Relaxed surfaces of Y4Co3Ga16 (P4/mmm)

Miller indices refer to the conventional cell with roughly a = 6.0 Å, c = 11.1 Å. A slab's termination, or an adsorbate's site, needn't be the most stable one. Unless it was free, the lattice is the bulk crystal's, which may come from another functional.

A (001) slab (3 Co, 16 Ga and 4 Y atoms), relaxed in r2SCAN with the first 6 atoms held:
23
Lattice="5.9781 0 0 0 5.9781 0 0 0 24.1879" pbc="T T F"
Ga 1.49 1.49 11.896
Ga 4.488 1.49 11.896
Ga 1.49 4.488 11.896
Ga 4.488 4.488 11.896
Co 2.989 0 13.158
Co 0 2.989 13.158
Ga 1.621 1.621 7.418
Ga 4.358 1.621 7.418
Ga 1.621 4.358 7.418
Ga 4.358 4.358 7.418
Co 0 0 7.904
Y 2.989 0 9.759
Y 0 2.989 9.759
Ga 2.989 2.989 9.824
Ga 0 0 10.172
Ga 1.488 1.488 14.419
Ga 4.49 1.488 14.419
Ga 1.488 4.49 14.419
Ga 4.49 4.49 14.419
Ga 0 0 16.325
Ga 2.989 2.989 16.295
Y 2.989 0 16.48
Y 0 2.989 16.48

A (001) slab (3 Co, 16 Ga and 4 Y atoms), relaxed in r2SCAN with the first 4 atoms held:
23
Lattice="5.9781 0 0 0 5.9781 0 0 0 24.4868" pbc="T T F"
Ga 0 0 12.002
Y 2.989 0 12.268
Y 0 2.989 12.268
Ga 2.989 2.989 12.292
Ga 1.341 1.341 7.693
Ga 4.637 1.341 7.693
Ga 1.341 4.637 7.693
Ga 4.637 4.637 7.693
Co 2.989 0 8.824
Co 0 2.989 8.824
Ga 1.531 1.531 10.197
Ga 4.447 1.531 10.197
Ga 1.531 4.447 10.197
Ga 4.447 4.447 10.197
Co 0 0 14.283
Ga 1.664 1.664 14.513
Ga 4.314 1.664 14.513
Ga 1.664 4.314 14.513
Ga 4.314 4.314 14.513
Ga 2.989 2.989 16.539
Y 2.989 0 16.614
Y 0 2.989 16.614
Ga 0 0 16.714

A (102) slab (9 Co, 48 Ga and 12 Y atoms), relaxed in r2SCAN with the first 26 atoms held:
69
Lattice="5.9781 0 0 0 16.257 0 0 0 27.0079" pbc="T T F"
Ga 1.68 10.625 11.257
Ga 4.298 10.625 11.257
Y 2.989 13.318 11.701
Ga 0 13.498 11.896
Co 0 1.534 12.144
Ga 1.49 3.491 12.056
Ga 4.488 3.491 12.056
Ga 1.49 15.833 12.231
Ga 4.488 15.833 12.231
Ga 0 5.826 12.391
Y 2.989 6.006 12.587
Ga 1.68 8.699 13.031
Ga 4.298 8.699 13.031
Y 0 11.12 13.726
Ga 2.989 11.104 13.708
Ga 1.49 1.286 14.087
Ga 4.488 1.286 14.087
Co 0 7.464 14.169
Co 2.989 15.592 14.169
Ga 1.49 13.641 14.251
Ga 4.488 13.641 14.251
Y 0 3.808 14.612
Ga 2.989 3.824 14.63
Ga 1.68 6.228 15.307
Ga 4.298 6.228 15.307
Y 2.989 8.922 15.751
Ga 0 1.747 7.62
Y 2.989 1.532 7.731
Ga 1.546 7.77 7.955
Ga 4.432 7.77 7.955
Ga 1.4 3.992 8.165
Ga 4.578 3.992 8.165
Co 0 5.993 8.319
Ga 0 10.127 8.328
Y 2.989 10.385 8.562
Ga 1.679 13.104 8.863
Ga 4.299 13.104 8.863
Ga 2.989 15.38 9.434
Y 0 15.498 9.654
Co 0 11.865 10.035
Co 2.989 3.693 10.149
Ga 1.538 5.658 10.068
Ga 4.44 5.658 10.068
Ga 1.44 1.787 10.167
Ga 4.539 1.787 10.167
Ga 2.989 8.204 10.539
Y 0 8.18 10.652
Ga 0 9.133 15.928
Ga 1.535 15.319 16.141
Ga 4.443 15.319 16.141
Co 0 13.41 16.165
Ga 0 1.37 16.314
Ga 1.46 11.488 16.267
Ga 4.518 11.488 16.267
Y 2.989 1.582 16.657
Ga 1.679 4.374 17.27
Ga 4.299 4.374 17.27
Ga 2.989 6.7 17.822
Y 0 6.836 17.756
Co 2.989 11.252 18.037
Co 0 2.889 18.055
Ga 1.548 13.234 18.158
Ga 4.43 13.234 18.158
Ga 1.412 9.529 18.383
Ga 4.566 9.529 18.383
Y 0 15.886 18.573
Ga 2.989 15.413 18.715
Ga 1.752 2.663 19.426
Ga 4.226 2.663 19.426

A (203) slab (15 Co, 80 Ga and 20 Y atoms), relaxed in r2SCAN with the first 36 atoms held:
115
Lattice="5.9781 0 0 0 28.4077 0 0 0 26.0983" pbc="T T F"
Co 0 4.769 11.494
Ga 1.49 12.852 12.288
Ga 4.488 12.852 12.288
Ga 0 15.211 12.286
Ga 1.49 27.05 12.294
Ga 4.488 27.05 12.294
Y 0 1.213 12.454
Ga 2.989 1.232 12.469
Y 2.989 15.417 12.454
Ga 1.68 18.146 12.509
Ga 4.298 18.146 12.509
Co 0 10.927 12.653
Co 2.989 25.131 12.653
Ga 1.68 3.708 12.797
Ga 4.298 3.708 12.797
Ga 2.989 20.622 12.837
Y 2.989 6.437 12.852
Y 0 20.641 12.852
Ga 0 6.643 13.02
Ga 1.49 9.002 13.019
Ga 4.488 9.002 13.019
Ga 1.49 23.211 13.012
Ga 4.488 23.211 13.012
Co 0 17.085 13.812
Ga 1.49 10.96 14.612
Ga 4.488 10.96 14.612
Ga 1.49 25.168 14.606
Ga 4.488 25.168 14.606
Ga 0 27.528 14.604
Ga 1.68 2.055 14.827
Ga 4.298 2.055 14.827
Y 0 13.53 14.772
Ga 2.989 13.548 14.787
Y 2.989 27.734 14.772
Co 2.989 9.04 14.971
Co 0 23.244 14.971
Ga 1.411 2.142 7.634
Ga 4.568 2.142 7.634
Ga 1.544 16.459 7.593
Ga 4.434 16.459 7.593
Ga 0 18.834 7.6
Ga 2.989 5.08 7.724
Ga 1.702 21.977 7.722
Ga 4.276 21.977 7.722
Y 2.989 19.189 7.804
Y 0 4.897 7.911
Ga 1.602 7.548 7.927
Ga 4.376 7.548 7.927
Ga 2.989 24.452 7.98
Ga 0 10.362 8.076
Co 2.989 0.499 8.237
Y 2.989 10.252 8.232
Ga 1.435 12.809 8.245
Ga 4.543 12.809 8.245
Co 0 14.748 8.214
Y 0 24.397 8.285
Ga 1.588 26.946 8.264
Ga 4.39 26.946 8.264
Co 0 20.818 8.957
Ga 1.45 0.472 10.004
Ga 4.528 0.472 10.004
Ga 0 2.864 10.014
Ga 1.53 14.686 10.002
Ga 4.448 14.686 10.002
Y 2.989 3.126 10.138
Ga 2.989 17.296 10.096
Ga 1.692 5.874 10.154
Ga 4.286 5.874 10.154
Y 0 17.271 10.216
Co 2.989 12.767 10.351
Ga 1.647 19.795 10.399
Ga 4.331 19.795 10.399
Co 0 26.95 10.352
Ga 2.989 8.341 10.508
Y 2.989 22.51 10.545
Y 0 8.315 10.563
Ga 1.44 10.907 10.641
Ga 4.538 10.907 10.641
Ga 0 22.661 10.633
Ga 1.548 25.087 10.656
Ga 4.43 25.087 10.656
Y 0 4.549 15.094
Ga 1.697 15.985 15.129
Ga 4.281 15.985 15.129
Ga 2.989 4.57 15.203
Y 2.989 18.714 15.183
Ga 1.49 7.136 15.251
Ga 4.488 7.136 15.251
Ga 0 18.96 15.31
Ga 1.455 21.345 15.313
Ga 4.523 21.345 15.313
Co 0 0.997 16.24
Ga 1.592 23.297 17.026
Ga 4.387 23.297 17.026
Y 0 25.853 17.007
Co 0 7.019 17.101
Y 2.989 11.422 17.137
Co 0 12.533 17.081
Co 2.989 21.322 17.09
Ga 1.723 8.636 17.267
Ga 4.256 8.636 17.267
Ga 1.679 14.19 17.258
Ga 4.299 14.19 17.258
Ga 2.989 25.789 17.316
Y 2.989 2.649 17.445
Y 0 16.89 17.402
Ga 2.989 16.621 17.56
Ga 1.697 28.286 17.554
Ga 4.281 28.286 17.554
Ga 0 2.937 17.671
Ga 1.57 5.339 17.728
Ga 4.408 5.339 17.728
Ga 1.394 19.694 17.684
Ga 4.584 19.694 17.684
Ga 0 10.385 17.829

A (110) slab (9 Co, 48 Ga and 12 Y atoms), relaxed in r2SCAN with the first 23 atoms held:
69
Lattice="8.4543 0 0 0 11.0154 0 0 0 26.1301" pbc="T T F"
Ga 1.851 0 11.877
Co 4.227 0 11.877
Ga 6.603 0 11.877
Ga 0 2.127 11.877
Ga 4.227 2.417 11.877
Ga 2.119 4.246 11.877
Ga 6.335 4.246 11.877
Ga 2.119 6.77 11.877
Ga 6.335 6.77 11.877
Ga 4.227 8.598 11.877
Ga 0 8.888 11.877
Ga 0 0 13.729
Y 2.114 2.151 13.991
Y 6.341 2.151 13.991
Ga 0 4.246 13.997
Ga 4.227 4.246 13.985
Co 2.114 5.508 13.991
Co 6.341 5.508 13.991
Ga 0 6.77 13.997
Ga 4.227 6.77 13.985
Y 2.114 8.864 13.991
Y 6.341 8.864 13.991
Ga 4.227 0 14.253
Ga 2.077 0 7.103
Ga 6.377 0 7.103
Ga 0 2.346 7.531
Ga 4.227 2.788 7.497
Ga 4.227 8.228 7.497
Ga 0 8.669 7.531
Ga 1.954 4.233 7.637
Ga 6.501 4.233 7.637
Ga 1.954 6.783 7.637
Ga 6.501 6.783 7.637
Co 0 0 7.833
Ga 4.227 0 8.279
Y 2.202 2.037 9.74
Y 6.253 2.037 9.74
Y 2.202 8.978 9.74
Y 6.253 8.978 9.74
Ga 0 4.199 9.798
Ga 4.227 4.254 9.804
Co 2.083 5.508 9.796
Co 6.372 5.508 9.796
Ga 0 6.816 9.798
Ga 4.227 6.761 9.804
Ga 0 0 10.079
Co 0 0 16.027
Ga 0 2.404 16.13
Ga 2.102 4.237 16.09
Ga 6.352 4.237 16.09
Ga 2.102 6.779 16.09
Ga 6.352 6.779 16.09
Ga 0 8.612 16.13
Ga 2.374 0 16.187
Ga 6.081 0 16.187
Ga 4.227 2.105 16.188
Ga 4.227 8.911 16.188
Co 2.133 5.508 18.068
Co 6.321 5.508 18.068
Ga 4.227 0 18.16
Y 2.07 2.202 18.228
Y 6.384 2.202 18.228
Y 2.07 8.813 18.228
Y 6.384 8.813 18.228
Ga 0 4.276 18.318
Ga 4.227 4.253 18.255
Ga 0 6.74 18.318
Ga 4.227 6.762 18.255
Ga 0 0 18.374

A (111) slab (9 Co, 48 Ga and 12 Y atoms), relaxed in r2SCAN:
69
Lattice="8.4543 0 0 4.2272 11.7986 0 0 0 26.6501" pbc="T T F"
Ga 4.228 11.143 7.548
Ga 6.971 6.073 7.987
Ga 9.942 6.072 7.986
Y 2.102 1.328 8.222
Y 6.353 1.327 8.223
Ga 8.456 8.233 8.454
Ga 4.226 8.423 8.636
Ga 8.455 3.339 8.749
Ga 4.228 3.306 8.814
Ga 6.21 10.134 8.907
Ga 10.699 10.134 8.907
Co 2.099 4.391 9.457
Co 6.357 4.392 9.457
Co 8.454 10.312 9.536
Ga 4.228 5.654 9.673
Ga 8.455 0.477 10.115
Ga 4.227 0.768 10.157
Ga 8.456 5.45 10.236
Y 6.316 7.553 10.618
Y 10.594 7.553 10.619
Ga 2.092 2.437 10.902
Ga 6.365 2.438 10.902
Ga 4.228 9.7 10.999
Ga 8.455 9.4 11.62
Ga 2.216 4.798 11.841
Ga 6.239 4.798 11.841
Y 6.347 11.508 12.041
Y 10.562 11.508 12.041
Ga 4.227 6.523 12.48
Ga 8.454 6.732 12.597
Ga 4.227 1.696 12.842
Ga 8.454 1.709 12.811
Co 2.114 2.87 13.325
Co 6.341 2.87 13.325
Co 4.227 8.77 13.325
Ga 6.58 8.769 13.325
Ga 10.329 8.771 13.325
Ga 4.227 4.032 13.839
Ga 8.454 4.044 13.808
Ga 8.455 10.807 14.053
Ga 4.227 11.017 14.17
Y 6.347 6.031 14.609
Y 10.561 6.032 14.609
Ga 2.011 0.943 14.809
Ga 6.443 0.942 14.809
Ga 8.454 8.139 15.03
Ga 2.135 3.303 15.748
Ga 6.317 3.303 15.748
Ga 4.227 7.839 15.651
Y 6.315 9.987 16.031
Y 10.593 9.987 16.032
Ga 4.226 0.291 16.414
Ga 8.454 4.973 16.493
Ga 4.226 5.264 16.535
Ga 8.453 0.087 16.977
Co 8.454 7.228 17.114
Co 2.128 1.35 17.193
Co 6.324 1.349 17.193
Ga 6.21 7.405 17.743
Ga 10.699 7.405 17.744
Ga 8.454 2.435 17.836
Ga 4.227 2.402 17.901
Ga 4.228 9.116 18.014
Ga 8.453 9.306 18.196
Y 2.125 4.413 18.428
Y 6.329 4.414 18.427
Ga 6.966 11.467 18.664
Ga 9.938 11.467 18.663
Ga 4.227 6.396 19.102

A (103) slab (12 Co, 64 Ga and 16 Y atoms), relaxed in r2SCAN with the first 35 atoms held:
92
Lattice="5.9781 0 0 0 21.0471 0 0 0 27.8414" pbc="T T F"
Y 0 7.186 11.805
Ga 2.989 7.199 11.826
Ga 1.49 19.445 11.783
Ga 4.488 19.445 11.783
Co 0 0.336 12.074
Co 0 10.859 12.074
Y 0 14.532 12.343
Ga 2.989 14.52 12.323
Ga 1.49 2.273 12.365
Ga 4.488 2.273 12.365
Ga 1.68 9.428 12.953
Ga 4.298 9.428 12.953
Ga 0 4.5 13.143
Ga 1.49 16.905 13.343
Ga 4.488 16.905 13.343
Y 2.989 4.639 13.37
Co 2.989 18.836 13.639
Y 2.989 11.985 13.908
Ga 1.49 20.766 13.934
Ga 4.488 20.766 13.934
Ga 0 12.124 14.134
Ga 1.68 7.197 14.324
Ga 4.298 7.197 14.324
Y 0 2.092 14.934
Ga 1.49 14.351 14.912
Ga 4.488 14.351 14.912
Ga 2.989 2.105 14.955
Co 0 5.765 15.203
Co 0 16.289 15.203
Y 0 9.438 15.472
Ga 2.989 9.426 15.451
Ga 1.49 18.226 15.494
Ga 4.488 18.226 15.494
Ga 1.68 4.334 16.082
Ga 4.298 4.334 16.082
Ga 0 1.34 7.659
Y 2.989 1.141 7.763
Ga 1.748 16.626 7.851
Ga 4.23 16.626 7.851
Ga 1.378 3.433 8.669
Ga 4.6 3.433 8.669
Ga 2.989 12.351 8.724
Y 0 12.207 8.771
Co 0 16.101 9.142
Co 0 5.399 9.162
Ga 1.578 7.201 9.165
Ga 4.4 7.201 9.165
Y 0 19.47 9.194
Ga 2.989 19.739 9.369
Ga 1.69 14.513 9.625
Ga 4.288 14.513 9.625
Ga 0 9.455 9.82
Ga 1.413 0.928 10.19
Ga 4.565 0.928 10.19
Y 2.989 9.727 10.206
Co 2.989 2.828 10.519
Ga 1.537 4.772 10.827
Ga 4.442 4.772 10.827
Y 2.989 17.103 10.796
Ga 0 17.263 11.119
Ga 1.688 12.291 11.176
Ga 4.29 12.291 11.176
Ga 0 20.41 16.178
Ga 1.491 11.892 16.522
Ga 4.487 11.892 16.522
Y 2.989 20.596 16.484
Co 2.989 13.774 16.769
Y 2.989 6.876 17.026
Ga 1.447 15.695 17.073
Ga 4.531 15.695 17.073
Ga 0 7.052 17.246
Ga 1.678 2.157 17.675
Ga 4.3 2.157 17.675
Ga 1.467 9.257 17.922
Ga 4.511 9.257 17.922
Ga 2.989 17.967 17.88
Co 0 0.559 18.137
Y 0 18.16 18.089
Co 0 11.239 18.348
Y 0 4.482 18.614
Ga 2.989 4.32 18.652
Ga 1.452 13.212 18.764
Ga 4.526 13.212 18.764
Ga 1.745 0.008 19.424
Ga 4.233 0.008 19.424
Y 2.989 15.568 19.535
Ga 0 15.327 19.566
Co 2.989 8.771 19.686
Ga 1.43 6.994 19.767
Ga 4.548 6.994 19.767
Ga 1.592 10.642 19.991
Ga 4.386 10.642 19.991

A (102) slab (18 Co, 96 Ga and 24 Y atoms), relaxed in r2SCAN:
138
Lattice="5.9781 0 0 0 32.514 0 0 0 27.6266" pbc="T T F"
Ga 1.489 3.346 7.535
Ga 4.49 3.346 7.535
Ga 0 5.706 7.915
Co 0 1.552 8.014
Ga 1.374 32.143 8.01
Ga 4.604 32.143 8.01
Y 2.989 22.301 8.136
Y 2.989 6.001 8.169
Ga 0 22.28 8.164
Ga 1.709 8.778 8.468
Ga 4.269 8.778 8.468
Ga 1.723 25.003 8.482
Ga 4.256 25.003 8.482
Ga 2.989 11.182 9.081
Ga 2.989 27.512 9.1
Y 0 11.084 9.378
Y 0 27.322 9.373
Co 0 7.481 9.532
Ga 1.488 29.855 9.627
Ga 4.49 29.855 9.627
Ga 1.425 17.22 9.66
Ga 4.554 17.22 9.66
Co 2.989 31.82 9.739
Ga 1.552 1.36 9.809
Ga 4.427 1.36 9.809
Ga 1.592 13.612 9.781
Ga 4.386 13.612 9.781
Co 0 23.948 9.787
Ga 2.989 19.948 10.007
Co 2.989 15.527 10.059
Y 0 19.915 10.109
Ga 2.989 3.844 10.184
Y 0 3.804 10.324
Ga 1.649 22.445 10.736
Ga 4.33 22.445 10.736
Ga 1.644 6.268 10.824
Ga 4.334 6.268 10.824
Y 2.989 25.188 11.323
Y 2.989 8.903 11.357
Ga 0 9.04 11.459
Ga 0 25.47 11.59
Ga 1.489 31.535 11.646
Ga 4.489 31.535 11.646
Ga 1.549 11.416 11.823
Ga 4.429 11.416 11.823
Co 0 13.304 11.798
Ga 1.453 15.267 11.819
Ga 4.525 15.267 11.819
Ga 1.55 27.737 11.819
Ga 4.428 27.737 11.819
Co 0 29.639 11.777
Ga 0 1.409 12.069
Ga 0 17.65 12.108
Y 2.989 1.62 12.309
Y 2.989 17.863 12.329
Ga 1.662 20.546 12.573
Ga 4.316 20.546 12.573
Ga 1.678 4.347 12.676
Ga 4.3 4.347 12.676
Y 0 23.006 13.223
Ga 2.989 23.004 13.318
Y 0 6.732 13.39
Ga 2.989 6.77 13.396
Ga 1.489 13.091 13.737
Ga 4.489 13.091 13.737
Ga 1.462 29.39 13.732
Ga 4.516 29.39 13.732
Co 0 3.067 13.813
Co 2.989 11.16 13.804
Co 0 19.324 13.813
Co 2.989 27.488 13.823
Ga 1.462 9.259 13.895
Ga 4.516 9.259 13.895
Ga 1.489 25.557 13.889
Ga 4.489 25.557 13.889
Y 0 31.916 14.236
Ga 2.989 31.878 14.231
Ga 2.989 15.644 14.308
Y 0 15.642 14.403
Ga 1.678 1.787 14.951
Ga 4.3 1.787 14.951
Ga 1.662 18.102 15.053
Ga 4.316 18.102 15.053
Y 2.989 4.514 15.318
Y 2.989 20.785 15.298
Ga 0 20.998 15.519
Ga 0 4.725 15.558
Co 0 9.01 15.85
Ga 1.55 10.911 15.808
Ga 4.428 10.911 15.808
Ga 1.453 23.381 15.808
Ga 4.525 23.381 15.808
Co 0 25.344 15.829
Ga 1.549 27.232 15.804
Ga 4.429 27.232 15.804
Ga 1.489 7.113 15.98
Ga 4.489 7.113 15.98
Ga 0 13.178 16.036
Ga 0 29.609 16.168
Y 2.989 13.461 16.304
Y 2.989 29.745 16.269
Ga 1.644 32.381 16.802
Ga 4.334 32.381 16.802
Ga 1.649 16.203 16.89
Ga 4.33 16.203 16.89
Y 0 2.33 17.303
Ga 2.989 2.291 17.442
Y 0 18.734 17.517
Ga 2.989 18.7 17.619
Co 2.989 23.122 17.567
Ga 1.552 4.775 17.818
Ga 4.427 4.775 17.818
Co 0 14.7 17.84
Ga 1.592 25.037 17.845
Ga 4.386 25.037 17.845
Co 2.989 6.828 17.888
Ga 1.488 8.793 17.999
Ga 4.49 8.793 17.999
Ga 1.425 21.428 17.966
Ga 4.554 21.428 17.966
Co 0 31.167 18.095
Y 0 27.564 18.249
Y 0 11.326 18.253
Ga 2.989 11.136 18.526
Ga 2.989 27.466 18.545
Ga 1.723 13.646 19.145
Ga 4.256 13.646 19.145
Ga 1.709 29.87 19.158
Ga 4.269 29.87 19.158
Y 2.989 0.134 19.458
Y 2.989 16.347 19.491
Ga 0 16.369 19.463
Co 0 4.582 19.612
Ga 1.374 6.506 19.617
Ga 4.604 6.506 19.617
Ga 0 0.428 19.712
Ga 1.489 2.788 20.091
Ga 4.49 2.788 20.091
